Relaxed surfaces of Cu2AsO4 (I41/amd)

Miller indices refer to the conventional cell with roughly a = 5.6 Å, c = 9.8 Å. A slab's termination, or an adsorbate's site, needn't be the most stable one. Unless it was free, the lattice is the bulk crystal's, which may come from another functional.

A (001) slab (12 As, 24 Cu and 48 O atoms, net moment 12 μB), relaxed in r2SCAN:
84
Lattice="5.6213 0 0 0 11.2425 0 0 0 29.2189" pbc="T T F"
O 4.164 8.358 6.746
O 4.588 5.58 7.078
Cu 3.153 9.744 7.335
O 2.222 0.047 7.438
O 2.338 2.784 7.545
Cu 3.493 4.206 7.611
As 4.102 7.037 7.778
As 2.473 1.371 8.423
O 2.522 6.78 8.37
Cu 1.478 8.269 8.79
O 5.214 7.375 9.069
O 4.008 1.348 9.263
O 1.096 1.359 9.528
Cu 5.378 2.82 9.624
Cu 0.392 5.823 9.611
Cu 5.379 11.125 9.634
O 3.947 4.181 9.719
O 3.954 9.855 9.798
O 1.192 9.788 9.944
O 1.16 4.194 10.026
As 2.66 4.202 10.834
As 2.652 9.854 10.847
O 2.71 5.665 11.736
O 2.681 2.811 11.837
O 2.677 8.398 11.777
O 2.639 11.232 11.874
Cu 1.253 7.021 12.007
Cu 4.111 7.037 12.001
Cu 1.25 1.408 12.067
Cu 4.056 1.392 12.131
O 5.469 2.791 12.409
O 5.481 5.637 12.425
O 5.48 8.392 12.413
O 5.46 11.237 12.389
As 5.467 9.815 13.348
As 5.475 4.214 13.367
O 1.281 4.206 14.317
O 4.051 4.207 14.321
O 1.259 9.823 14.317
O 4.051 9.819 14.317
Cu 2.664 2.799 14.61
Cu 2.661 5.612 14.637
Cu 2.654 8.418 14.614
Cu 2.656 11.225 14.594
O 1.274 1.391 14.901
O 4.054 1.389 14.894
O 1.266 7.016 14.92
O 4.048 7.016 14.922
As 5.473 1.399 15.859
As 5.468 7.009 15.88
O 5.479 2.824 16.796
O 5.481 5.585 16.814
O 5.461 8.43 16.843
O 5.467 11.22 16.818
Cu 4.054 9.823 17.095
Cu 1.25 4.212 17.224
Cu 4.112 4.228 17.227
Cu 1.251 9.839 17.159
O 2.68 0.002 17.386
O 2.64 8.424 17.359
O 2.709 2.854 17.484
O 2.677 5.589 17.456
As 2.659 1.393 18.389
As 2.652 7.045 18.385
O 1.158 1.385 19.196
O 1.191 6.98 19.286
O 3.952 7.047 19.436
O 3.945 1.373 19.504
Cu 5.376 0.012 19.603
Cu 0.39 3.014 19.611
Cu 5.378 8.317 19.595
O 1.095 9.793 19.7
O 4.008 9.784 19.964
O 5.211 4.565 20.151
Cu 1.475 5.459 20.436
As 2.472 9.807 20.805
O 2.52 3.97 20.857
As 4.101 4.228 21.445
Cu 3.493 1.398 21.615
O 2.337 11.219 21.682
O 2.223 8.483 21.79
Cu 3.153 6.936 21.888
O 4.589 2.772 22.145
O 4.164 5.55 22.477

A (001) slab (6 As, 12 Cu and 24 O atoms, net moment 7.9 μB), relaxed in r2SCAN with the first 14 atoms held:
42
Lattice="5.6213 0 0 0 5.6213 0 0 0 28.251" pbc="T T F"
As 2.811 4.216 12.096
O 2.811 0.006 13.064
O 2.811 2.804 13.064
Cu 1.405 1.405 13.353
Cu 4.216 1.405 13.353
O 0 0.006 13.642
O 0 2.804 13.642
As 0 4.216 14.609
O 1.412 4.216 15.577
O 4.209 4.216 15.577
Cu 2.811 0 15.866
Cu 2.811 2.811 15.866
O 1.412 1.405 16.155
O 4.209 1.405 16.155
As 0 1.405 7.093
O 0 2.832 8.12
O 0 5.6 8.12
Cu 1.397 4.216 8.441
Cu 4.224 4.216 8.441
O 2.811 2.812 8.608
O 2.811 5.619 8.608
As 2.811 1.405 9.577
O 1.407 1.405 10.555
O 4.214 1.405 10.555
Cu 0 0.005 10.827
Cu 0 2.806 10.827
O 1.4 4.216 11.124
O 4.221 4.216 11.124
As 0 1.405 17.145
O 0 2.822 18.061
O 0 5.61 18.061
O 2.811 0.075 18.673
O 2.811 2.735 18.673
Cu 1.422 4.216 18.698
Cu 4.199 4.216 18.698
As 2.811 1.405 19.741
O 1.255 4.216 20.586
O 4.366 4.216 20.586
O 1.387 1.405 20.69
O 4.234 1.405 20.69
Cu 0 2.834 20.686
Cu 0 5.598 20.686

A (112) slab (8 As, 16 Cu and 32 O atoms, net moment 12 μB), relaxed in r2SCAN:
56
Lattice="6.408 0 0 0 7.9497 0 0 0 26.9619" pbc="T T F"
O 4.328 6.051 7.598
O 4.365 2.354 7.777
Cu 4.296 4.193 7.875
O 2.451 3.916 8.582
As 1.121 5.077 8.594
Cu 5.926 1.959 8.787
O 5.873 0.043 8.853
As 4.463 7.046 8.934
Cu 2.95 2.068 8.982
O 6.18 3.895 8.959
O 3.081 0.093 9.135
O 1.28 5.899 10.21
Cu 1.397 7.853 10.227
O 4.565 5.966 10.303
O 1.597 1.918 10.439
Cu 4.852 3.937 10.494
O 4.899 1.961 10.767
O 3.161 3.927 11.648
As 1.8 2.916 11.841
Cu 3.393 5.918 11.837
O 0.073 7.889 11.839
Cu 0.273 5.904 11.914
As 5.092 0.921 12.071
O 0.415 3.917 12.068
O 3.723 7.858 12.251
O 1.929 1.925 13.233
Cu 2.164 7.9 13.439
O 5.281 1.912 13.471
Cu 5.471 3.925 13.522
O 2.354 5.887 13.49
O 5.706 5.9 13.729
O 3.912 3.883 14.711
As 2.543 4.896 14.891
O 0.812 7.892 14.894
Cu 0.953 1.929 15.048
Cu 4.242 1.943 15.125
O 1.153 3.914 15.123
As 5.835 6.891 15.121
O 4.474 7.902 15.314
O 2.736 5.936 16.195
O 6.038 5.892 16.523
Cu 2.783 7.912 16.468
O 3.07 1.991 16.659
Cu 6.238 3.878 16.735
O 6.355 1.925 16.752
O 4.554 4.068 17.827
As 3.172 3.071 18.028
Cu 4.684 6.042 17.979
O 1.455 7.87 18.003
O 1.762 4.018 18.109
Cu 1.709 5.934 18.175
As 0.106 1.102 18.368
O 5.184 7.891 18.38
Cu 3.339 0.218 19.087
O 3.27 6.329 19.185
O 3.307 2.076 19.364

A (101) slab (12 As, 24 Cu and 48 O atoms, net moment 12 μB), relaxed in r2SCAN:
84
Lattice="5.6213 0 0 0 11.5175 0 0 0 28.8589" pbc="T T F"
O 1.138 10.13 7.698
O 4.003 4.486 7.937
Cu 5.045 6.055 7.909
Cu 2.003 3.723 8.048
Cu 2.8 10.773 7.954
O 3.098 2.133 8.247
O 0.367 2.495 8.29
O 2.462 7.79 8.298
O 5.308 7.931 8.307
O 1.143 5.293 8.648
O 4.449 11.203 8.564
As 1.151 8.758 8.681
As 4.461 3.049 8.773
Cu 1.577 1.188 9.259
Cu 3.888 7.442 9.525
As 4.337 11.268 10.226
As 1.32 5.545 10.323
O 1.224 9.108 10.395
O 4.384 3.303 10.468
O 0.172 0.573 10.656
O 2.917 0.626 10.703
O 2.762 6.389 10.731
O 5.532 6.4 10.765
O 4.183 9.721 10.976
O 1.476 4.007 11.053
Cu 0.087 2.945 11.938
Cu 2.946 2.983 11.894
Cu 5.587 8.695 11.882
Cu 2.665 8.797 11.851
Cu 1.516 0.188 12.031
Cu 4.154 5.964 12.092
O 4.31 2.082 13.04
O 1.354 7.862 13.061
O 1.506 2.546 13.317
O 4.161 8.288 13.264
O 0.072 11.234 13.343
O 2.785 5.503 13.438
O 5.599 5.492 13.408
O 2.867 11.253 13.397
As 4.292 0.567 13.843
As 1.374 6.356 13.89
Cu 1.424 10.259 14.396
Cu 4.234 4.546 14.463
As 1.482 2.72 15.016
As 4.185 8.449 14.969
O 5.595 9.301 15.42
O 4.317 0.741 15.542
O 0.056 3.552 15.462
O 2.883 3.57 15.516
O 2.788 9.313 15.451
O 1.351 6.517 15.595
O 1.5 1.205 15.818
O 4.164 6.942 15.797
Cu 4.326 3.099 16.828
Cu 1.344 8.84 16.767
Cu 2.897 0.341 16.921
Cu 0.135 0.304 16.965
Cu 5.475 6.008 17.008
Cu 2.776 6.109 16.977
O 4.287 10.797 17.806
O 1.372 5.083 17.883
O 2.721 8.404 18.094
O 5.573 8.415 18.128
O 0.107 2.661 18.156
O 2.983 2.714 18.203
O 1.573 11.502 18.391
O 4.034 5.697 18.464
As 4.131 9.26 18.536
As 1.527 3.536 18.633
Cu 1.077 7.363 19.334
Cu 4.388 2.099 19.599
As 1.65 0.238 20.086
As 3.961 6.046 20.178
O 3.953 9.512 20.211
O 1.638 3.601 20.295
O 3.177 0.792 20.569
O 0.287 1.154 20.612
O 2.498 6.873 20.552
O 5.273 7.014 20.56
Cu 4.814 11.082 20.811
Cu 5.611 4.032 20.905
O 1.192 10.318 20.922
Cu 2.235 8.749 20.95
O 3.949 4.674 21.16

A (103) slab (8 As, 16 Cu and 32 O atoms, net moment 12 μB), relaxed in r2SCAN with the first 25 atoms held:
56
Lattice="5.6213 0 0 -2.8106 9.8163 0 0 0 25.1781" pbc="T T F"
O 1.405 1.509 10.919
O -0.006 6.422 10.916
O 2.817 6.422 10.916
As 1.405 3.217 11.028
Cu 0 0.159 11.387
Cu 2.811 0.159 11.387
Cu -1.405 5.068 11.387
As 1.405 6.918 11.747
O -0.006 3.713 11.859
O 2.817 3.713 11.859
O 1.405 8.626 11.856
O -1.405 8.922 12.352
Cu 4.216 2.653 12.827
O 1.405 6.201 13.302
O -0.006 1.594 13.794
O 2.817 1.594 13.794
O -1.405 6.497 13.797
As -1.405 8.205 13.906
Cu 4.216 0.239 14.266
Cu 0 5.147 14.266
Cu 2.811 5.147 14.266
As 1.405 2.09 14.625
O 1.405 3.798 14.734
O 0.006 8.701 14.737
O 2.804 8.701 14.737
O -0.016 1.302 7.859
O 2.826 1.302 7.859
Cu 1.405 2.688 7.948
As 1.405 8.015 7.92
O -1.405 6.091 8.112
O 1.405 6.274 8.249
Cu -1.405 9.786 8.377
Cu -0.03 5.008 8.581
Cu 2.841 5.008 8.581
As 4.216 1.774 8.73
O 4.216 3.494 8.798
O -0.008 8.539 8.961
O 2.819 8.539 8.961
O 1.405 3.937 9.463
Cu -1.405 7.392 9.745
O 4.216 1.166 10.335
O 4.216 4.081 15.116
Cu 1.405 7.699 15.914
O 1.405 1.413 16.171
O 4.216 1.738 16.624
O 0.031 6.51 16.606
O 2.779 6.51 16.606
As 4.216 3.464 16.778
Cu -0.016 0.32 16.952
Cu 2.827 0.32 16.952
Cu 1.405 5.147 17.123
O -1.405 8.801 17.286
O 1.405 9.05 17.425
O 0.007 3.892 17.552
O 2.804 3.892 17.552
As -1.405 7.067 17.639
